Relaxed crystal structures

SrTiO3 (R3c), relaxed in r2SCAN:
{"group": "R3c", "cell": {"a": 5.53, "c": 13.546}, "sites": [["Sr", "6a", 0, 0, 0], ["Ti", "6a", 0, 0, 0.2485], ["O", "18b", 0.1475, 0.3336, 0.3389]]}

SrCaTi2O6 (Pmn21), relaxed in r2SCAN:
{"group": "Pmn2_1", "cell": {"a": 7.717, "b": 5.48, "c": 5.475}, "sites": [["Ca", "2a", 0, 0.7834, 0.995], ["Sr", "2a", 0, 0.2618, 0.5054], ["Ti", "4b", 0.7491, 0.7463, 0.4976], ["O", "2a", 0, 0.2367, 0.0561], ["O", "2a", 0, 0.7429, 0.4397], ["O", "4b", 0.7769, 0.019, 0.7431], ["O", "4b", 0.7151, 0.4689, 0.2923]]}

Sr4Ti3GeO12 (Im-3m), relaxed in r2SCAN:
{"group": "Im-3m", "cell": {"a": 7.76}, "sites": [["Sr", "8c", 0.25, 0.25, 0.25], ["Ge", "2a", 0, 0, 0], ["Ti", "6b", 0, 0.5, 0.5], ["O", "12e", 0.2458, 0, 0], ["O", "12d", 0.25, 0, 0.5]]}

Sr8Ti7GeO24 (R-3), relaxed in r2SCAN:
{"group": "R-3", "cell": {"a": 11.015, "c": 13.48}, "sites": [["Ge", "3a", 0, 0, 0], ["Ti", "3b", 0, 0, 0.5], ["Ti", "9d", 0.5, 0, 0.5], ["Ti", "9e", 0.5, 0, 0], ["Sr", "6c", 0, 0, 0.2492], ["Sr", "18f", 0.1657, 0.3316, 0.0831], ["O", "18f", 0.1636, 0.0862, 0.0818], ["O", "18f", -0.0019, 0.2424, 0.2514], ["O", "18f", 0.0013, 0.744, 0.2482], ["O", "18f", 0.8332, 0.9258, 0.4165]]}

Sr13Ti12GeO39 (R-3), relaxed in r2SCAN:
{"group": "R-3", "cell": {"a": 19.879, "c": 6.752}, "sites": [["Ge", "3a", 0, 0, 0], ["Ti", "18f", 0.2309, 0.9228, 0.0007], ["Ti", "18f", 0.461, 0.8451, -0.0022], ["Sr", "3b", 0, 0, 0.5], ["Sr", "18f", 0.2305, 0.923, 0.5002], ["Sr", "18f", 0.4611, 0.8455, 0.4999], ["O", "9d", 0.5, 0, 0.5], ["O", "18f", 0.7313, 0.9231, 0.4987], ["O", "18f", 0.9617, 0.8467, 0.5], ["O", "18f", 0.1924, 0.769, 0.4999], ["O", "18f", 0.4211, 0.6918, 0.5038], ["O", "18f", 0.6539, 0.6155, 0.5007], ["O", "18f", 0.8844, 0.5381, 0.4995]]}

Sr9Ti8GeO27 (R-3), relaxed in r2SCAN:
{"group": "R-3", "cell": {"a": 9.54, "c": 20.237}, "sites": [["Ge", "3a", 0, 0, 0], ["Ti", "6c", 0, 0, 0.333], ["Ti", "18f", 0.3308, -0.0008, 0.1107], ["Sr", "3b", 0, 0, 0.5], ["Sr", "6c", 0, 0, 0.1664], ["Sr", "18f", 0.3328, 0.3326, 0.0556], ["O", "9d", 0.5, 0, 0.5], ["O", "18f", 0.1683, 0.8345, 0.4999], ["O", "18f", 0.1628, -0.0001, 0.0544], ["O", "18f", 0.5006, 0.6675, 0.0556], ["O", "18f", 0.8335, 0.3326, 0.0554]]}

Sr7Ti6GeO21 (R-3), relaxed in r2SCAN:
{"group": "R-3", "cell": {"a": 14.559, "c": 6.74}, "sites": [["Ge", "3a", 0, 0, 0], ["Ti", "18f", 0.2865, 0.8565, -0.0026], ["Sr", "3b", 0, 0, 0.5], ["Sr", "18f", 0.2858, 0.8571, 0.4999], ["O", "9d", 0.5, 0, 0.5], ["O", "18f", 0.7861, 0.8575, 0.4999], ["O", "18f", 0.0716, 0.7147, 0.5017], ["O", "18f", 0.3566, 0.5735, 0.5038]]}
